Relaxed structures: C2/m TaTe2(20-1) on P4/mbm Hf3Si2(110)

2 cells of TaTe2(20-1) on 2 of Hf3Si2(110), with [010] along [001]; the film is strained by +2.1% and −0.7% in the plane and −0.3% along its normal. The learned potential PET-MAD placed the film on the substrate, for up to three pairs of terminations. DFT then relaxed up to 6 Å on each side of the interface, with the rest of the substrate held and the rest of the film rigid, and the same atoms of each slab alone.

The interface (36 Hf, 24 Si, 12 Ta and 24 Te atoms), relaxed in r2SCAN+rVV10:
96
Lattice="3.6444 0 0 0 19.7607 0 0 0 40.32" pbc="T T F"
Si 0 2.47 6.97
Si 0 12.35 6.97
Hf 1.821 0.759 8.068
Hf 1.82 4.182 8.067
Si 3.643 6.208 8.117
Si 0 8.614 8.113
Hf 1.821 10.639 8.068
Hf 1.82 14.062 8.067
Si 3.643 16.088 8.117
Si 0 18.495 8.113
Si 3.643 2.47 9.325
Si 3.643 12.351 9.325
Hf 1.822 7.413 9.771
Hf 1.822 17.293 9.771
Hf 3.643 0.004 10.557
Hf 3.642 4.935 10.556
Hf 3.643 9.884 10.557
Hf 3.642 14.816 10.556
Hf 1.821 2.472 11.302
Hf 1.821 12.353 11.302
Si 0.001 7.411 11.799
Si 0.001 17.291 11.799
Si 0 1.248 13.011
Si 0 3.692 13.011
Hf 1.822 5.699 13.011
Hf 1.822 9.122 13.011
Si 0 11.128 13.011
Si 0 13.573 13.011
Hf 1.822 15.579 13.011
Hf 1.822 19.002 13.011
Si 0 7.41 14.233
Si 0 17.291 14.233
Hf 1.822 2.47 14.722
Hf 1.822 12.35 14.722
Hf 0 0 15.481
Hf 0 4.94 15.481
Hf 0 9.88 15.481
Hf 0 14.82 15.481
Hf 1.822 17.305 16.186
Hf 1.822 7.413 16.284
Si 0 2.457 16.748
Si 0 12.361 16.748
Si 0 16.091 17.846
Si 0 18.535 17.899
Hf 1.822 0.724 17.981
Hf 1.822 4.133 18.044
Si 0 6.155 17.986
Si 0 8.666 17.999
Hf 1.822 10.688 18.047
Hf 1.822 14.098 17.967
Si 0 2.37 19.229
Si 0 12.447 19.243
Hf 1.822 17.29 19.391
Hf 1.822 7.399 19.578
Hf 0 15.044 20.318
Hf 3.644 4.82 20.492
Hf 3.644 10.005 20.527
Hf 0 19.531 20.522
Hf 1.822 2.253 21.134
Hf 1.822 12.538 21.231
Te 3.644 7.378 21.89
Te 1.822 17.567 22.23
Te 1.821 10.028 22.843
Te 1.821 4.502 22.913
Te 3.644 14.211 22.958
Te 3.644 1.057 23.146
Ta 3.643 11.732 23.977
Ta 1.821 7.41 24.253
Ta 3.644 18.084 24.354
Ta 1.822 15.815 24.522
Ta 1.821 2.507 24.83
Ta 3.643 4.971 25.02
Te 3.643 9.184 25.594
Te 1.822 12.875 25.811
Te 1.821 19.59 25.971
Te 3.644 16.243 26.501
Te 1.821 6.201 26.699
Te 3.644 2.928 26.856
Te 3.642 0.578 29.482
Te 0.001 7.352 29.51
Te 1.819 10.458 29.482
Te 1.824 17.232 29.51
Te 1.819 3.937 30.004
Te 3.641 13.817 30.004
Ta 1.819 1.327 31.383
Ta 1.822 8.321 31.42
Ta 3.642 11.208 31.383
Ta 0 18.201 31.42
Ta 3.642 5.526 31.479
Ta 1.82 15.407 31.479
Te 3.642 2.91 32.888
Te 1.82 12.791 32.888
Te 0.003 9.374 33.326
Te 1.825 19.254 33.326
Te 1.821 6.236 33.395
Te 3.644 16.116 33.395

The strained slab of C2/m TaTe2(20-1) alone (12 Ta and 24 Te atoms), relaxed in r2SCAN+rVV10:
36
Lattice="3.6444 0 0 0 19.7607 0 0 0 24" pbc="T T F"
Te 1.821 4.26 6.739
Te 3.642 7.4 6.656
Te 0 14.142 6.739
Te 1.823 17.282 6.657
Te 3.642 0.869 7.197
Te 1.822 10.75 7.198
Ta 1.821 8.14 8.588
Ta 0 18.021 8.589
Ta 1.821 2.444 8.706
Ta 3.643 5.337 8.652
Ta 0 12.326 8.707
Ta 1.823 15.217 8.652
Te 3.642 9.714 10.074
Te 1.823 19.595 10.076
Te 1.821 6.317 10.55
Te 3.643 3.218 10.598
Te 1.823 13.1 10.599
Te 0 16.198 10.55
Te 3.644 0.772 13.408
Te 0.003 7.546 13.436
Te 1.821 10.653 13.408
Te 1.825 17.427 13.436
Te 1.821 4.131 13.93
Te 3.643 14.012 13.93
Ta 1.821 1.522 15.31
Ta 1.824 8.516 15.346
Ta 3.643 11.402 15.31
Ta 0.002 18.396 15.346
Ta 0 5.721 15.406
Ta 1.822 15.601 15.406
Te 0 3.105 16.814
Te 1.822 12.985 16.814
Te 1.823 6.431 17.322
Te 0.004 9.568 17.252
Te 0.001 16.311 17.322
Te 1.827 19.449 17.252

The interface (36 Hf, 24 Si, 12 Ta and 24 Te atoms), relaxed in r2SCAN+rVV10:
96
Lattice="3.6444 0 0 0 19.7607 0 0 0 40.32" pbc="T T F"
Si 3.641 6.186 7.27
Si 3.643 8.633 7.269
Si 3.641 16.066 7.27
Si 3.643 18.514 7.269
Hf 1.818 0.688 7.424
Hf 1.82 4.252 7.421
Hf 1.818 10.568 7.424
Hf 1.82 14.132 7.421
Si 3.642 2.47 8.398
Si 3.642 12.35 8.398
Hf 1.821 7.409 8.93
Hf 1.821 17.289 8.93
Hf 3.642 0.009 9.753
Hf 3.641 4.93 9.752
Hf 3.642 9.89 9.753
Hf 3.641 14.811 9.752
Hf 1.821 2.471 10.482
Hf 1.821 12.352 10.482
Si 0.001 7.41 10.981
Si 0.001 17.291 10.981
Si 0 1.248 12.205
Si 0 3.692 12.205
Hf 1.822 5.699 12.205
Hf 1.822 9.122 12.205
Si 0 11.128 12.205
Si 0 13.573 12.205
Hf 1.822 15.579 12.205
Hf 1.822 19.002 12.205
Si 0 7.41 13.428
Si 0 17.291 13.428
Hf 1.822 2.47 13.917
Hf 1.822 12.35 13.917
Hf 0 0 14.675
Hf 0 4.94 14.675
Hf 0 9.88 14.675
Hf 0 14.82 14.675
Hf 1.823 17.291 15.405
Hf 1.822 7.409 15.454
Si 0 2.478 15.94
Si 0 12.343 15.919
Hf 1.822 14.062 17.14
Si 0.001 16.057 17.101
Si 0.001 18.521 17.112
Hf 1.822 0.763 17.162
Hf 1.821 4.171 17.233
Si 3.643 6.163 17.184
Si 3.643 8.651 17.174
Hf 1.821 10.65 17.205
Si 3.643 2.454 18.419
Si 3.643 12.372 18.375
Hf 1.825 17.278 18.725
Hf 1.821 7.411 18.822
Hf 3.644 14.879 19.577
Hf 0 19.692 19.59
Hf 3.643 9.943 19.686
Hf 3.643 4.9 19.756
Hf 1.82 2.309 20.341
Hf 1.821 12.498 20.262
Si 3.642 7.479 20.751
Si 0.013 17.242 20.759
Te 3.637 0.984 22.33
Te 1.811 10.503 22.298
Te 1.815 4.305 22.355
Te 3.634 14.001 22.354
Te 1.804 17.362 23.004
Te 3.636 7.419 23.279
Ta 3.633 11.675 24.248
Ta 1.814 2.139 24.299
Ta 1.81 14.748 24.327
Ta 3.637 4.802 24.408
Ta 3.63 19.051 24.477
Ta 1.814 9.129 24.605
Te 3.63 16.334 25.81
Te 1.815 6.34 25.966
Te 1.811 12.835 26.147
Te 3.635 2.955 26.309
Te 1.808 19.735 26.358
Te 3.635 9.832 26.492
Te 3.633 7.284 29.223
Te 1.81 17.164 29.223
Te 1.815 4.178 29.251
Te 3.637 14.058 29.251
Te 3.632 0.763 29.745
Te 1.81 10.643 29.745
Ta 1.81 8.034 31.125
Ta 3.632 17.914 31.125
Ta 1.811 2.352 31.22
Ta 3.635 5.147 31.161
Ta 3.633 12.233 31.22
Ta 1.813 15.027 31.161
Te 3.633 9.617 32.629
Te 1.811 19.497 32.629
Te 3.635 3.062 33.136
Te 1.816 6.2 33.067
Te 1.812 12.942 33.136
Te 3.638 16.08 33.067
